Relaxed structures: amorphous Hf49Ti30Al21 oxide

A learned potential made each cell by melting and quenching, and DFT then relaxed it at 0 K.

A cell of the glass, with its volume free (Al6Hf17O65Ti11), relaxed in r2SCAN+rVV10:
99
Lattice="10.5901 0 0 0 10.5901 0 0 0 10.5901" pbc="T T T"
O 8.467 1.316 0.103
O 3.646 1.748 0.371
O 8.568 6.724 0.544
Hf 7.049 2.756 0.632
O 3.249 7.233 0.58
Hf 7.491 10.151 0.608
Hf 1.82 2.408 0.845
Ti 9.951 7.883 0.824
O 0.501 0.825 0.856
O 2.022 4.411 0.895
O 5.918 1.001 0.95
O 0.825 6.45 1.336
Hf 5.166 6.937 1.266
O 6.107 8.677 1.359
O 1.072 8.927 1.542
O 5.415 3.586 1.559
Hf 4.558 1.833 2.34
O 8.083 3.029 2.285
O 0.416 3.059 2.274
Hf 2.417 7.632 2.435
Ti 0.984 10.546 2.352
O 2.537 0.948 2.543
O 9.097 8.29 2.504
Ti 0.765 4.942 2.581
O 6.593 5.972 2.611
O 3.942 6.044 2.72
O 7.372 10.419 2.656
O 9.886 0.503 3.049
O 9.633 5.258 3.012
O 4.067 8.792 2.975
Al 5.844 9.445 2.974
Ti 9.505 2.394 3.105
O 3.55 3.271 3.469
Hf 5.234 4.613 3.463
Hf 8.31 6.657 3.454
O 1.346 6.511 3.676
O 5.021 0.293 3.827
O 5.928 2.68 3.88
O 1.715 9.337 4.004
O 6.797 8.424 4.118
Hf 8.645 9.793 4.109
O 1.34 4.181 4.343
Ti 3.425 9.986 4.539
O 9.537 2.676 4.831
O 9.59 8.046 4.921
Ti 2.74 3.258 5.232
O 5.357 5.598 5.247
O 7.633 0.383 5.388
O 3.015 1.034 5.417
Ti 1.375 5.851 5.413
O 7.817 6.388 5.416
O 10.211 10.482 5.428
Hf 5.805 1.559 5.564
Ti 0.604 8.932 5.666
O 4.398 8.917 5.681
Hf 6.054 7.436 5.782
O 1.891 7.516 5.955
O 2.89 5.019 6.051
O 4.53 3.136 6.198
O 10.342 5.73 6.231
Hf 9.232 1.499 6.436
O 7.258 2.569 6.506
Al 8.979 7.217 6.572
O 1.706 2.832 6.723
O 1.982 9.721 6.916
Al 2.03 0.98 7.055
O 7.391 8.411 7.052
O 5.662 0.441 7.297
Hf 4.56 4.943 7.254
O 10.205 8.396 7.275
O 4.794 7.01 7.371
Ti 3.522 8.449 7.471
O 0.289 1.046 7.58
Al 10.025 4.861 7.746
O 9.255 3.272 7.78
Al 7.074 10.037 7.832
O 6.501 4.842 7.923
O 8.51 0.456 8.095
O 8.845 6.182 8.088
Ti 7.35 3.267 8.166
O 3.133 1.601 8.333
Al 2.036 3.294 8.447
O 2.423 7.373 8.542
Ti 0.897 8.491 8.59
O 0.892 4.8 8.683
O 3.985 9.545 8.727
O 3.351 4.503 8.81
O 6.146 2.348 9.23
Hf 4.733 0.807 9.311
O 1.024 9.98 9.447
Hf 10.178 0.791 9.507
O 6.45 9.972 9.499
Hf 7.572 5.969 9.61
O 0.973 2.436 9.651
O 0.279 7.263 9.779
O 7.957 4.102 9.994
Hf 1.916 5.961 10.097
O 5.728 6.253 10.162
O 9.269 9.385 10.529
